Relaxed crystal structures

KTa(BO3)2 (Pa-3), relaxed in r2SCAN:
{"group": "Pa-3", "cell": {"a": 7.772}, "sites": [["Ta", "4a", 0, 0, 0], ["K", "4b", 0.5, 0.5, 0.5], ["B", "8c", 0.298, 0.298, 0.298], ["O", "24d", 0.3306, 0.4119, 0.1675]]}

B2O3 (Ia-3), relaxed in r2SCAN:
{"group": "Ia-3", "cell": {"a": 7.475}, "sites": [["B", "16c", 0.136, 0.136, 0.136], ["O", "24d", 0.1731, 0, 0.25]]}
